Relaxed structures: Fm-3m AgCl(100) on R3m KBrO3(11-20)

7 cells of AgCl(100) on 4 of KBrO3(11-20), with [01-3] along [1-10-1]; the film is strained by +4.4% and −1.6% in the plane and −0.8% along its normal. The learned potential PET-MAD placed the film on the substrate, for up to three pairs of terminations. DFT then relaxed up to 6 Å on each side of the interface, with the rest of the substrate held and the rest of the film rigid, and the same atoms of each slab alone.

The interface (56 Ag, 28 Br, 56 Cl, 28 K and 84 O atoms), relaxed in r2SCAN+rVV10:
252
Lattice="8.6473 0 0 1.174 12.5828 0 0 0 56" pbc="T T F"
O 2.73 4.865 7.355
O 7.054 4.865 7.355
O 3.317 11.157 7.355
O 7.641 11.157 7.355
Br 2.545 3.468 8.234
Br 6.869 3.468 8.234
Br 3.132 9.759 8.234
Br 7.456 9.759 8.234
O 4.062 2.798 8.355
O 8.386 2.798 8.355
O 4.649 9.089 8.355
O 8.973 9.089 8.355
K 4.837 6.282 8.535
K 9.161 6.282 8.535
K 5.424 12.574 8.535
K 9.748 12.574 8.535
O 2.23 4.045 9.764
O 6.553 4.045 9.764
O 2.817 10.336 9.764
O 7.14 10.336 9.764
O 1.993 1.011 10.069
O 6.317 1.011 10.069
O 2.58 7.302 10.069
O 6.904 7.302 10.069
K 4.503 3.009 11.336
K 8.827 3.009 11.336
K 5.09 9.3 11.336
K 9.414 9.3 11.336
O 4.341 5.88 11.379
O 8.665 5.88 11.379
Br 2.72 6.272 11.375
Br 7.043 6.272 11.375
O 4.928 12.171 11.379
O 9.252 12.171 11.379
Br 3.307 12.563 11.375
Br 7.63 12.563 11.375
O 1.963 0.98 12.698
O 6.287 0.98 12.698
O 2.55 7.272 12.698
O 6.874 7.272 12.698
O 2.257 4.126 13.018
O 6.581 4.126 13.018
O 2.844 10.417 13.018
O 7.168 10.417 13.018
O 4.053 2.724 14.334
O 8.377 2.724 14.334
Br 2.423 3.104 14.334
Br 6.747 3.104 14.334
K 4.798 6.147 14.334
K 9.122 6.147 14.334
O 4.64 9.015 14.334
O 8.964 9.015 14.334
Br 3.01 9.396 14.334
Br 7.334 9.396 14.334
K 5.385 12.439 14.334
K 9.709 12.439 14.334
O 2.257 4.126 15.649
O 6.581 4.126 15.649
O 2.844 10.417 15.649
O 7.168 10.417 15.649
O 1.963 0.98 15.97
O 6.287 0.98 15.97
O 2.55 7.272 15.97
O 6.874 7.272 15.97
K 4.505 3.002 17.285
K 8.828 3.002 17.285
O 4.347 5.87 17.285
O 8.67 5.87 17.285
Br 2.717 6.25 17.285
Br 7.04 6.25 17.285
K 5.092 9.293 17.285
K 9.415 9.293 17.285
O 4.934 12.161 17.285
O 9.257 12.161 17.285
Br 3.304 12.541 17.285
Br 7.627 12.541 17.285
O 1.963 0.98 18.601
O 6.287 0.98 18.601
O 2.55 7.272 18.601
O 6.874 7.272 18.601
O 2.257 4.126 18.922
O 6.581 4.126 18.922
O 2.844 10.417 18.922
O 7.168 10.417 18.922
O 4.053 2.724 20.237
O 8.377 2.724 20.237
Br 2.423 3.104 20.237
Br 6.747 3.104 20.237
K 4.798 6.147 20.237
K 9.122 6.147 20.237
O 4.64 9.015 20.237
O 8.964 9.015 20.237
Br 3.01 9.396 20.237
Br 7.334 9.396 20.237
K 5.385 12.439 20.237
K 9.709 12.439 20.237
O 2.257 4.126 21.553
O 6.581 4.126 21.553
O 2.844 10.417 21.553
O 7.168 10.417 21.553
O 1.963 0.98 21.873
O 6.287 0.98 21.873
O 2.55 7.272 21.873
O 6.874 7.272 21.873
K 8.796 2.972 23.145
K 4.462 3.01 23.22
O 4.297 5.878 23.248
O 8.642 5.867 23.183
Br 2.676 6.276 23.208
Br 7.024 6.259 23.187
K 5.081 9.289 23.183
K 9.395 9.289 23.176
O 4.949 12.16 23.159
O 9.266 12.22 23.216
Br 3.335 12.566 23.195
Br 7.64 12.578 23.207
O 2.073 1.026 24.493
O 6.302 1.032 24.507
O 2.496 7.309 24.5
O 6.872 7.279 24.495
O 7.101 10.347 24.742
O 2.778 10.364 24.742
O 2.003 4.022 24.788
O 6.718 4 24.765
K 4.784 6.408 26.046
O 8.981 9.001 25.982
O 4.693 9.147 26.039
K 4.289 0.017 26.146
K 0.055 0.149 26.085
O 3.997 2.95 26.106
K 8.964 6.226 26.087
Br 3.123 9.649 26.201
Br 7.544 9.773 26.236
Br 6.696 3.299 26.271
Br 2.475 3.58 26.318
O 8.291 2.916 26.575
O 2.665 5.08 27.027
O 7.922 11.2 27.024
O 6.406 4.621 27.248
O 3.201 10.979 27.211
Cl 6.098 1.449 29.042
Cl 0.898 0.533 29.102
Cl 4.78 7.012 29.175
Cl 8.454 5.527 29.349
Cl 0.948 8.911 29.294
Ag 8.455 2.951 29.375
Ag 5.508 4.257 29.398
Ag 2.377 6.011 29.4
Ag 7.117 8.137 29.433
Cl 5.791 10.665 29.398
Ag 8.455 11.491 29.377
Ag 3.538 0.618 29.558
Cl 2.993 3.278 29.59
Ag 3.062 10.639 29.628
Ag 6.467 1.671 31.872
Cl 5.609 4.372 32.033
Ag 8.141 5.282 32.041
Ag 4.548 7.086 31.966
Ag 0.986 8.815 32.031
Cl 8.716 11.58 32.032
Ag 2.573 12.533 31.965
Cl 0.314 2.538 32.085
Cl 2.056 6.205 32.116
Cl 7.069 7.955 32.121
Cl 3.504 9.766 32.062
Ag 6.141 10.603 32.07
Cl 3.982 0.69 32.166
Ag 2.942 3.472 32.166
Ag 3.951 0.775 34.787
Cl 6.505 1.673 34.787
Ag 0.412 2.572 34.787
Cl 2.967 3.471 34.787
Ag 5.521 4.37 34.787
Cl 8.076 5.269 34.787
Ag 1.983 6.167 34.787
Cl 4.538 7.066 34.787
Ag 7.092 7.965 34.787
Cl 0.999 8.864 34.787
Ag 3.554 9.762 34.787
Cl 6.108 10.661 34.787
Ag 8.663 11.56 34.787
Cl 2.57 12.459 34.787
Cl 3.951 0.775 37.517
Ag 6.505 1.673 37.517
Cl 0.412 2.572 37.517
Ag 2.967 3.471 37.517
Cl 5.521 4.37 37.517
Ag 8.076 5.269 37.517
Cl 1.983 6.167 37.517
Ag 4.538 7.066 37.517
Cl 7.092 7.965 37.517
Ag 0.999 8.864 37.517
Cl 3.554 9.762 37.517
Ag 6.108 10.661 37.517
Cl 8.663 11.56 37.517
Ag 2.57 12.459 37.517
Ag 3.951 0.775 40.247
Cl 6.505 1.673 40.247
Ag 0.412 2.572 40.247
Cl 2.967 3.471 40.247
Ag 5.521 4.37 40.247
Cl 8.076 5.269 40.247
Ag 1.983 6.167 40.247
Cl 4.538 7.066 40.247
Ag 7.092 7.965 40.247
Cl 0.999 8.864 40.247
Ag 3.554 9.762 40.247
Cl 6.108 10.661 40.247
Ag 8.663 11.56 40.247
Cl 2.57 12.459 40.247
Cl 3.951 0.775 42.977
Ag 6.505 1.673 42.977
Cl 0.412 2.572 42.977
Ag 2.967 3.471 42.977
Cl 5.521 4.37 42.977
Ag 8.076 5.269 42.977
Cl 1.983 6.167 42.977
Ag 4.538 7.066 42.977
Cl 7.092 7.965 42.977
Ag 0.999 8.864 42.977
Cl 3.554 9.762 42.977
Ag 6.108 10.661 42.977
Cl 8.663 11.56 42.977
Ag 2.57 12.459 42.977
Cl 6.521 1.689 45.673
Cl 2.983 3.487 45.673
Cl 8.092 5.285 45.673
Cl 4.553 7.082 45.673
Cl 1.015 8.88 45.673
Cl 6.124 10.677 45.673
Cl 2.586 12.475 45.673
Ag 3.966 0.788 45.797
Ag 0.428 2.586 45.797
Ag 5.537 4.383 45.797
Ag 1.999 6.181 45.797
Ag 7.108 7.979 45.797
Ag 3.57 9.776 45.797
Ag 8.679 11.574 45.797
Ag 6.513 1.686 48.356
Ag 2.975 3.483 48.356
Ag 8.084 5.281 48.356
Ag 4.545 7.078 48.356
Ag 1.007 8.876 48.356
Ag 6.116 10.674 48.356
Ag 2.578 12.471 48.356
Cl 3.958 0.792 48.557
Cl 0.42 2.59 48.557
Cl 5.529 4.388 48.557
Cl 1.99 6.185 48.557
Cl 7.099 7.983 48.557
Cl 3.561 9.78 48.557
Cl 8.67 11.578 48.557

The strained slab of Fm-3m AgCl(100) alone (56 Ag and 56 Cl atoms), relaxed in r2SCAN+rVV10:
112
Lattice="8.6473 0 0 1.174 12.5828 0 0 0 33.6" pbc="T T F"
Cl 0.765 0.322 7.156
Cl 5.9 2.094 7.169
Cl 2.387 3.856 7.174
Cl 7.543 5.662 7.192
Cl 3.997 7.39 7.175
Cl 9.084 9.277 7.175
Cl 5.504 11.026 7.16
Ag 3.223 1.353 7.55
Ag 8.378 3.122 7.507
Ag 4.867 4.881 7.494
Ag 1.327 6.773 7.52
Ag 6.415 8.512 7.507
Ag 2.837 10.41 7.548
Ag 7.909 12.154 7.562
Ag 6.104 10.649 9.847
Ag 2.56 12.473 9.85
Ag 6.494 1.686 9.859
Ag 2.952 3.481 9.855
Ag 8.06 5.265 9.868
Ag 4.527 7.06 9.855
Ag 0.987 8.856 9.866
Cl 3.944 0.744 10.028
Cl 0.396 2.561 10.039
Cl 5.498 4.36 10.038
Cl 1.959 6.157 10.036
Cl 7.072 7.972 10.033
Cl 3.532 9.749 10.024
Cl 8.656 11.557 10.034
Ag 3.929 0.778 12.703
Cl 6.484 1.677 12.703
Ag 0.391 2.575 12.703
Cl 2.945 3.474 12.703
Ag 5.5 4.373 12.703
Cl 8.055 5.272 12.703
Ag 1.962 6.171 12.703
Cl 4.516 7.069 12.703
Ag 7.071 7.968 12.703
Cl 0.978 8.867 12.703
Ag 3.532 9.766 12.703
Cl 6.087 10.664 12.703
Ag 8.642 11.563 12.703
Cl 2.549 12.462 12.703
Cl 3.929 0.778 15.433
Ag 6.484 1.677 15.433
Cl 0.391 2.575 15.433
Ag 2.945 3.474 15.433
Cl 5.5 4.373 15.433
Ag 8.055 5.272 15.433
Cl 1.962 6.171 15.433
Ag 4.516 7.069 15.433
Cl 7.071 7.968 15.433
Ag 0.978 8.867 15.433
Cl 3.532 9.766 15.433
Ag 6.087 10.664 15.433
Cl 8.642 11.563 15.433
Ag 2.549 12.462 15.433
Ag 3.929 0.778 18.163
Cl 6.484 1.677 18.163
Ag 0.391 2.575 18.163
Cl 2.945 3.474 18.163
Ag 5.5 4.373 18.163
Cl 8.055 5.272 18.163
Ag 1.962 6.171 18.163
Cl 4.516 7.069 18.163
Ag 7.071 7.968 18.163
Cl 0.978 8.867 18.163
Ag 3.532 9.766 18.163
Cl 6.087 10.664 18.163
Ag 8.642 11.563 18.163
Cl 2.549 12.462 18.163
Cl 3.929 0.778 20.893
Ag 6.484 1.677 20.893
Cl 0.391 2.575 20.893
Ag 2.945 3.474 20.893
Cl 5.5 4.373 20.893
Ag 8.055 5.272 20.893
Cl 1.962 6.171 20.893
Ag 4.516 7.069 20.893
Cl 7.071 7.968 20.893
Ag 0.978 8.867 20.893
Cl 3.532 9.766 20.893
Ag 6.087 10.664 20.893
Cl 8.642 11.563 20.893
Ag 2.549 12.462 20.893
Cl 6.5 1.693 23.589
Cl 2.961 3.49 23.589
Cl 8.07 5.288 23.589
Cl 4.532 7.085 23.589
Cl 0.994 8.883 23.589
Cl 6.103 10.68 23.589
Cl 2.565 12.478 23.589
Ag 3.945 0.792 23.713
Ag 0.407 2.589 23.713
Ag 5.516 4.387 23.713
Ag 1.978 6.184 23.713
Ag 7.087 7.982 23.713
Ag 3.548 9.779 23.713
Ag 8.657 11.577 23.713
Ag 6.492 1.689 26.272
Ag 2.953 3.487 26.272
Ag 8.062 5.284 26.272
Ag 4.524 7.082 26.272
Ag 0.986 8.879 26.272
Ag 6.095 10.677 26.272
Ag 2.556 12.474 26.272
Cl 3.937 0.796 26.472
Cl 0.398 2.593 26.472
Cl 5.507 4.391 26.472
Cl 1.969 6.188 26.472
Cl 7.078 7.986 26.472
Cl 3.54 9.784 26.472
Cl 8.649 11.581 26.472
